Relaxed structures: P4/nmm Bi2OS2(001) on Pm-3m SrTiO3(100)

5 cells of Bi2OS2(001) on 5 of SrTiO3(100), with [1-20] along [012]; the film is strained by −1.2% and −1.2% in the plane and +1.2% along its normal. The learned potential PET-MAD placed the film on the substrate, for up to three pairs of terminations. DFT then relaxed up to 6 Å on each side of the interface, with the rest of the substrate held and the rest of the film rigid, and the same atoms of each slab alone.

The interface (40 Bi, 95 O, 40 S, 25 Sr and 25 Ti atoms), relaxed in r2SCAN+rVV10:
225
Lattice="3.902 7.804 0 -7.804 3.902 0 0 0 60.48" pbc="T T F"
O -3.856 1.979 7.416
O 0.046 1.979 7.416
O -5.815 3.936 7.41
O -1.913 3.936 7.41
O -3.856 5.881 7.416
O 0.046 5.881 7.416
O -5.815 7.838 7.41
O -1.913 7.838 7.41
O 1.989 7.838 7.41
O -3.856 9.783 7.416
Ti -2.012 1.905 7.504
Ti -5.914 5.807 7.504
Ti -2.012 5.807 7.504
Ti 1.89 5.807 7.504
Ti -2.012 9.709 7.504
Sr -3.937 3.886 9.244
Sr -0.035 3.886 9.244
Sr -3.937 7.788 9.244
Sr -0.035 7.788 9.244
Sr 3.867 7.788 9.244
O -1.932 1.957 9.344
O -5.834 5.859 9.344
O -1.932 5.859 9.344
O 1.97 5.859 9.344
O -1.932 9.761 9.344
Ti -1.994 1.948 11.312
O -3.88 1.952 11.294
O 0.022 1.952 11.294
O -5.825 3.902 11.295
O -1.923 3.902 11.295
Ti -5.896 5.85 11.312
Ti -1.994 5.85 11.312
Ti 1.908 5.85 11.312
O -3.88 5.854 11.294
O 0.022 5.854 11.294
O -5.825 7.804 11.295
O -1.923 7.804 11.295
O 1.979 7.804 11.295
O -3.88 9.755 11.294
Ti -1.994 9.752 11.312
Sr 0 0 13.234
O -1.951 1.951 13.234
Sr -3.902 3.902 13.234
Sr 0 3.902 13.234
O -5.853 5.853 13.234
O -1.951 5.853 13.234
O 1.951 5.853 13.234
Sr -3.902 7.804 13.234
Sr 0 7.804 13.234
O -1.951 9.755 13.234
O -3.902 1.951 15.185
Ti -1.951 1.951 15.185
O 0 1.951 15.185
O -5.853 3.902 15.185
O -1.951 3.902 15.185
O 1.951 3.902 15.185
Ti -5.853 5.853 15.185
O -3.902 5.853 15.185
Ti -1.951 5.853 15.185
O 0 5.853 15.185
Ti 1.951 5.853 15.185
O -1.951 7.804 15.185
O 1.951 7.804 15.185
O -3.902 9.755 15.185
Ti -1.951 9.755 15.185
Sr 0 0 17.136
O -1.951 1.951 17.136
Sr -3.902 3.902 17.136
Sr 0 3.902 17.136
O -5.853 5.853 17.136
O -1.951 5.853 17.136
O 1.951 5.853 17.136
Sr -3.902 7.804 17.136
Sr 0 7.804 17.136
O -1.951 9.755 17.136
O -3.902 1.951 19.087
Ti -1.951 1.951 19.087
O 0 1.951 19.087
O -5.853 3.902 19.087
O -1.951 3.902 19.087
O 1.951 3.902 19.087
Ti -5.853 5.853 19.087
O -3.902 5.853 19.087
Ti -1.951 5.853 19.087
O 0 5.853 19.087
Ti 1.951 5.853 19.087
O -1.951 7.804 19.087
O 1.951 7.804 19.087
O -3.902 9.755 19.087
Ti -1.951 9.755 19.087
O -1.967 1.967 21.015
Sr -3.909 3.892 20.993
Sr 0.009 3.893 20.992
O 1.938 5.837 21.017
O -5.835 5.868 21.019
Sr -3.911 7.811 20.993
Sr 0.008 7.812 20.992
Sr 3.902 7.803 20.987
O -1.937 9.74 21.02
O -1.954 5.854 21.061
O -0.011 1.96 22.932
O -5.843 3.914 22.945
O 1.943 7.793 22.932
O -3.889 9.746 22.946
Ti -1.948 1.928 23.032
O -3.902 1.95 22.989
O -1.957 3.903 23.03
Ti -5.873 5.85 23.035
Ti -1.949 5.847 23.032
O -0.002 5.847 23.03
O -3.901 5.857 23.041
Ti 1.97 5.853 23.035
O -5.851 7.805 22.99
O -1.947 7.801 23.041
Ti -1.951 9.771 23.037
Sr -3.873 3.901 24.74
Sr 0.001 3.926 24.742
Sr -3.9 7.772 24.737
Sr -0.028 7.802 24.741
Sr -3.901 11.701 24.749
O -1.936 1.85 24.914
O -5.961 5.853 24.922
O 2.04 5.874 24.918
O -1.954 9.852 24.925
O -1.945 5.84 25.022
S -2.327 3.043 27.91
S 0.8 5.329 27.895
S -4.618 6.162 27.886
S -1.493 8.461 27.876
S -3.864 11.604 27.924
Bi -1.915 5.756 28.185
Bi 0.464 2.617 28.259
Bi -5.045 3.373 28.262
Bi 1.226 8.123 28.264
Bi -4.286 8.887 28.266
S 0.439 2.618 30.74
S -5.046 3.4 30.741
S -1.912 5.755 30.727
S 1.219 8.096 30.74
S -4.258 8.881 30.74
Bi -2.302 3.019 32.108
Bi 0.82 5.36 32.108
Bi -4.643 6.141 32.108
Bi -1.521 8.482 32.108
Bi -3.862 11.603 32.108
O -1.131 1.458 33.379
O -0.741 4.19 33.38
O -3.473 4.579 33.379
O -6.204 4.97 33.38
O 2.38 6.531 33.38
O -0.351 6.92 33.379
O -3.083 7.311 33.38
O -5.814 7.701 33.379
O 0.039 9.652 33.38
O -2.692 10.042 33.379
Bi 0.435 2.63 34.65
Bi -5.027 3.411 34.65
Bi -1.906 5.752 34.65
Bi 1.216 8.093 34.65
Bi -4.247 8.873 34.65
S -2.301 3.018 36.026
S 0.82 5.36 36.026
S -4.643 6.14 36.026
S -1.521 8.481 36.026
S -3.862 11.603 36.026
Bi -2.301 3.019 38.534
Bi 0.82 5.36 38.534
Bi -4.643 6.14 38.534
Bi -1.521 8.482 38.534
Bi -3.862 11.603 38.534
S 0.431 2.629 38.946
S -5.032 3.41 38.946
S -1.91 5.751 38.946
S 1.211 8.092 38.946
S -4.252 8.872 38.946
S -2.3 3.022 41.891
S 0.822 5.363 41.891
S -4.641 6.143 41.891
S -1.519 8.485 41.891
S -3.86 11.606 41.891
Bi 0.43 2.627 42.304
Bi -5.033 3.407 42.304
Bi -1.912 5.748 42.304
Bi 1.21 8.089 42.304
Bi -4.253 8.87 42.304
S 0.43 2.629 44.813
S -5.033 3.409 44.813
S -1.911 5.75 44.813
S 1.21 8.092 44.813
S -4.252 8.872 44.813
Bi -2.302 3.019 46.194
Bi 0.82 5.36 46.194
Bi -4.643 6.141 46.194
Bi -1.521 8.482 46.194
Bi -3.862 11.603 46.194
O -1.131 1.458 47.466
O -0.741 4.19 47.466
O -3.473 4.579 47.466
O -6.204 4.97 47.466
O 2.38 6.531 47.466
O -0.351 6.92 47.466
O -3.083 7.311 47.466
O -5.814 7.701 47.466
O 0.039 9.652 47.466
O -2.692 10.042 47.466
Bi 0.435 2.63 48.736
Bi -5.027 3.411 48.736
Bi -1.906 5.752 48.736
Bi 1.216 8.093 48.736
Bi -4.247 8.873 48.736
S -2.3 3.021 50.095
S 0.822 5.362 50.095
S -4.641 6.142 50.095
S -1.52 8.483 50.095
S -3.861 11.605 50.095
Bi -2.309 3.021 52.587
Bi 0.813 5.363 52.587
Bi -4.65 6.143 52.587
Bi -1.529 8.484 52.587
Bi -3.87 11.606 52.587
S 0.433 2.633 52.991
S -5.029 3.414 52.991
S -1.908 5.755 52.991
S 1.214 8.096 52.991
S -4.249 8.877 52.991

The strained slab of P4/nmm Bi2OS2(001) alone (40 Bi, 20 O and 40 S atoms), relaxed in r2SCAN+rVV10:
100
Lattice="3.902 7.804 0 -7.804 3.902 0 0 0 38.4" pbc="T T F"
S -2.296 3.013 6.631
S 0.826 5.353 6.631
S -4.637 6.135 6.631
S -1.515 8.475 6.631
S -3.856 11.597 6.631
Bi 0.428 2.623 7.029
Bi -5.034 3.403 7.029
Bi -1.913 5.744 7.029
Bi 1.209 8.085 7.029
Bi -4.254 8.866 7.029
S 0.43 2.621 9.518
S -5.034 3.401 9.518
S -1.912 5.743 9.518
S 1.21 8.084 9.519
S -4.253 8.864 9.518
Bi -2.302 3.011 10.884
Bi 0.819 5.352 10.884
Bi -4.644 6.133 10.884
Bi -1.522 8.474 10.884
Bi -3.863 11.595 10.884
O -1.132 1.45 12.156
O -0.742 4.182 12.156
O -3.473 4.571 12.156
O -6.205 4.962 12.156
O 2.38 6.523 12.156
O -0.352 6.912 12.156
O -3.083 7.303 12.156
O -5.815 7.693 12.156
O 0.038 9.645 12.156
O -2.693 10.034 12.156
Bi 0.435 2.622 13.427
Bi -5.028 3.403 13.427
Bi -1.907 5.744 13.427
Bi 1.215 8.085 13.427
Bi -4.248 8.865 13.427
S -2.302 3.01 14.803
S 0.82 5.352 14.803
S -4.643 6.132 14.803
S -1.522 8.473 14.803
S -3.863 11.595 14.803
Bi -2.302 3.011 17.311
Bi 0.82 5.352 17.311
Bi -4.643 6.132 17.311
Bi -1.522 8.473 17.311
Bi -3.863 11.595 17.311
S 0.43 2.621 17.723
S -5.033 3.402 17.723
S -1.911 5.743 17.723
S 1.211 8.084 17.723
S -4.252 8.864 17.723
S -2.3 3.014 20.668
S 0.821 5.355 20.668
S -4.641 6.135 20.668
S -1.52 8.477 20.668
S -3.861 11.598 20.668
Bi 0.429 2.619 21.08
Bi -5.034 3.399 21.08
Bi -1.912 5.74 21.08
Bi 1.209 8.081 21.08
Bi -4.253 8.862 21.08
S 0.429 2.621 23.589
S -5.034 3.401 23.589
S -1.912 5.742 23.589
S 1.21 8.084 23.589
S -4.253 8.864 23.589
Bi -2.302 3.011 24.971
Bi 0.819 5.352 24.971
Bi -4.644 6.133 24.971
Bi -1.522 8.474 24.971
Bi -3.863 11.595 24.971
O -1.132 1.45 26.242
O -0.742 4.182 26.243
O -3.473 4.571 26.242
O -6.205 4.962 26.243
O 2.38 6.523 26.243
O -0.352 6.912 26.242
O -3.083 7.303 26.243
O -5.815 7.693 26.242
O 0.038 9.645 26.243
O -2.693 10.034 26.242
Bi 0.435 2.622 27.513
Bi -5.028 3.403 27.513
Bi -1.907 5.744 27.513
Bi 1.215 8.085 27.513
Bi -4.248 8.865 27.513
S -2.301 3.013 28.871
S 0.821 5.354 28.871
S -4.642 6.134 28.871
S -1.52 8.475 28.871
S -3.862 11.597 28.871
Bi -2.31 3.013 31.364
Bi 0.812 5.355 31.364
Bi -4.651 6.135 31.364
Bi -1.529 8.476 31.364
Bi -3.87 11.598 31.364
S 0.433 2.625 31.767
S -5.03 3.406 31.767
S -1.909 5.747 31.767
S 1.213 8.088 31.767
S -4.25 8.868 31.767

The interface (40 Bi, 95 O, 40 S, 25 Sr and 25 Ti atoms), relaxed in r2SCAN+rVV10:
225
Lattice="3.902 7.804 0 -7.804 3.902 0 0 0 60.48" pbc="T T F"
O -1.954 1.948 7.558
O -5.856 5.85 7.558
O -1.954 5.85 7.558
O 1.948 5.85 7.558
O -1.954 9.752 7.558
Sr -7.8 3.904 7.766
Sr -3.898 3.904 7.766
Sr 0.004 3.904 7.766
Sr -3.898 7.806 7.766
Sr 0.004 7.806 7.766
O -0.001 1.949 9.504
Ti -1.95 1.952 9.458
O -5.854 3.9 9.503
O -1.952 3.9 9.503
O 1.95 3.9 9.503
Ti -5.852 5.854 9.458
O -3.903 5.851 9.504
Ti -1.95 5.854 9.458
O -0.001 5.851 9.504
Ti 1.952 5.854 9.458
O -1.952 7.802 9.503
O 1.95 7.802 9.503
O -3.903 9.753 9.504
Ti -1.95 9.756 9.458
O -0.001 9.753 9.504
O -1.952 1.949 11.469
Sr -7.802 3.903 11.511
Sr -3.9 3.903 11.511
Sr 0.002 3.903 11.511
O -5.854 5.851 11.469
O -1.952 5.851 11.469
O 1.95 5.851 11.469
Sr -3.9 7.805 11.511
Sr 0.002 7.805 11.511
O -1.952 9.753 11.469
O -3.902 1.951 13.404
Ti -1.951 1.951 13.404
O 0 1.951 13.404
O -5.853 3.902 13.404
O -1.951 3.902 13.404
O 1.951 3.902 13.404
Ti -5.853 5.853 13.404
O -3.902 5.853 13.404
Ti -1.951 5.853 13.404
O 0 5.853 13.404
Ti 1.951 5.853 13.404
O -1.951 7.804 13.404
O 1.951 7.804 13.404
O -3.902 9.755 13.404
Ti -1.951 9.755 13.404
Sr 0 0 15.355
O -1.951 1.951 15.355
Sr -3.902 3.902 15.355
Sr 0 3.902 15.355
O -5.853 5.853 15.355
O -1.951 5.853 15.355
O 1.951 5.853 15.355
Sr -3.902 7.804 15.355
Sr 0 7.804 15.355
O -1.951 9.755 15.355
O -3.902 1.951 17.306
Ti -1.951 1.951 17.306
O 0 1.951 17.306
O -5.853 3.902 17.306
O -1.951 3.902 17.306
O 1.951 3.902 17.306
Ti -5.853 5.853 17.306
O -3.902 5.853 17.306
Ti -1.951 5.853 17.306
O 0 5.853 17.306
Ti 1.951 5.853 17.306
O -1.951 7.804 17.306
O 1.951 7.804 17.306
O -3.902 9.755 17.306
Ti -1.951 9.755 17.306
Sr 0 0 19.257
O -1.951 1.951 19.257
Sr -3.902 3.902 19.257
Sr 0 3.902 19.257
O -5.853 5.853 19.257
O -1.951 5.853 19.257
O 1.951 5.853 19.257
Sr -3.902 7.804 19.257
Sr 0 7.804 19.257
O -1.951 9.755 19.257
O -0.002 1.943 21.177
Ti -1.982 1.966 21.193
O -5.836 3.879 21.192
O -3.877 5.836 21.215
O 0.017 5.833 21.171
Ti -5.894 5.882 21.161
Ti -1.976 5.895 21.194
Ti 1.907 5.882 21.206
O -5.83 7.804 21.195
O -1.94 7.793 21.166
O 1.971 7.795 21.186
O -3.884 9.746 21.25
O 0.015 9.746 21.175
Ti -1.971 9.778 21.186
O -1.938 3.887 21.252
O -5.885 5.834 23.052
O -1.997 1.867 23.199
Sr -3.902 3.897 23.181
Sr -0.039 3.959 23.241
O -1.837 5.914 23.172
O 1.902 5.9 23.197
Sr 3.823 7.805 23.247
Sr -3.919 7.868 23.212
O -1.853 9.664 23.173
Sr -0.008 7.822 23.344
O -5.801 3.896 24.916
O -3.903 5.833 24.857
Ti -5.909 5.894 24.854
O -5.818 7.738 24.942
O 0.047 1.913 24.973
O -1.939 3.885 25.033
Ti -2.078 5.927 25.026
O -3.829 9.726 25.046
Ti -2 9.858 25.014
Ti -1.975 2.039 25.067
Ti 1.873 5.866 25.103
O -3.844 1.945 25.236
O 0.035 5.789 25.226
O -1.947 7.758 25.203
O 2.009 7.73 25.258
S -0.969 2.487 27.843
S 2.203 4.934 27.785
S -6.354 3.252 27.931
S -3.182 5.641 27.853
Bi -0.481 5.249 28.229
Bi -5.999 6.005 28.153
Bi 2.6 7.602 28.246
S -0.127 7.971 28.193
Bi -2.842 8.32 28.224
Bi -3.666 2.883 28.251
S -5.983 6.036 30.608
S -0.512 5.205 30.733
S -2.904 8.354 30.724
S -3.635 2.932 30.751
S 2.626 7.579 30.758
Bi -0.912 2.512 32.081
Bi -6.375 3.292 32.081
Bi 2.209 4.853 32.081
Bi -3.253 5.633 32.081
Bi -0.132 7.974 32.081
O 0.258 0.95 33.352
O -2.473 1.341 33.353
O 0.648 3.682 33.353
O -2.083 4.072 33.352
O -4.815 4.463 33.353
O 1.038 6.413 33.352
O -1.693 6.804 33.353
O -4.424 7.193 33.352
O -1.303 9.534 33.352
O -4.034 9.925 33.353
Bi -3.638 2.903 34.623
Bi -0.516 5.244 34.623
Bi -5.979 6.025 34.623
Bi 2.605 7.585 34.623
Bi -2.858 8.366 34.623
S -0.912 2.511 35.999
S -6.375 3.291 35.999
S 2.21 4.852 35.999
S -3.253 5.633 35.999
S -0.131 7.974 35.999
Bi -0.912 2.511 38.507
Bi -6.375 3.292 38.507
Bi 2.21 4.852 38.507
Bi -3.253 5.633 38.507
Bi -0.131 7.974 38.507
S -3.642 2.902 38.919
S -0.521 5.243 38.919
S -5.984 6.024 38.919
S 2.601 7.584 38.919
S -2.862 8.365 38.919
S -0.91 2.514 41.864
S -6.373 3.295 41.864
S 2.211 4.856 41.864
S -3.251 5.636 41.864
S -0.13 7.977 41.864
Bi -3.644 2.9 42.277
Bi -0.522 5.241 42.277
Bi -5.985 6.021 42.277
Bi 2.6 7.582 42.277
Bi -2.863 8.362 42.277
S -3.643 2.902 44.786
S -0.522 5.243 44.786
S -5.985 6.023 44.786
S 2.6 7.584 44.786
S -2.863 8.364 44.786
Bi -0.912 2.512 46.167
Bi -6.375 3.292 46.167
Bi 2.209 4.853 46.167
Bi -3.253 5.633 46.167
Bi -0.132 7.974 46.167
O 0.258 0.95 47.439
O -2.473 1.341 47.439
O 0.648 3.682 47.439
O -2.083 4.072 47.439
O -4.815 4.463 47.439
O 1.038 6.413 47.439
O -1.693 6.804 47.439
O -4.424 7.193 47.439
O -1.303 9.534 47.439
O -4.034 9.925 47.439
Bi -3.638 2.903 48.709
Bi -0.516 5.244 48.709
Bi -5.979 6.025 48.709
Bi 2.605 7.585 48.709
Bi -2.858 8.366 48.709
S -0.911 2.513 50.068
S -6.373 3.293 50.068
S 2.211 4.854 50.068
S -3.252 5.635 50.068
S -0.13 7.976 50.068
Bi -0.92 2.514 52.56
Bi -6.382 3.294 52.56
Bi 2.202 4.855 52.56
Bi -3.261 5.636 52.56
Bi -0.139 7.977 52.56
S -3.64 2.906 52.964
S -0.518 5.247 52.964
S -5.981 6.028 52.964
S 2.603 7.589 52.964
S -2.86 8.369 52.964
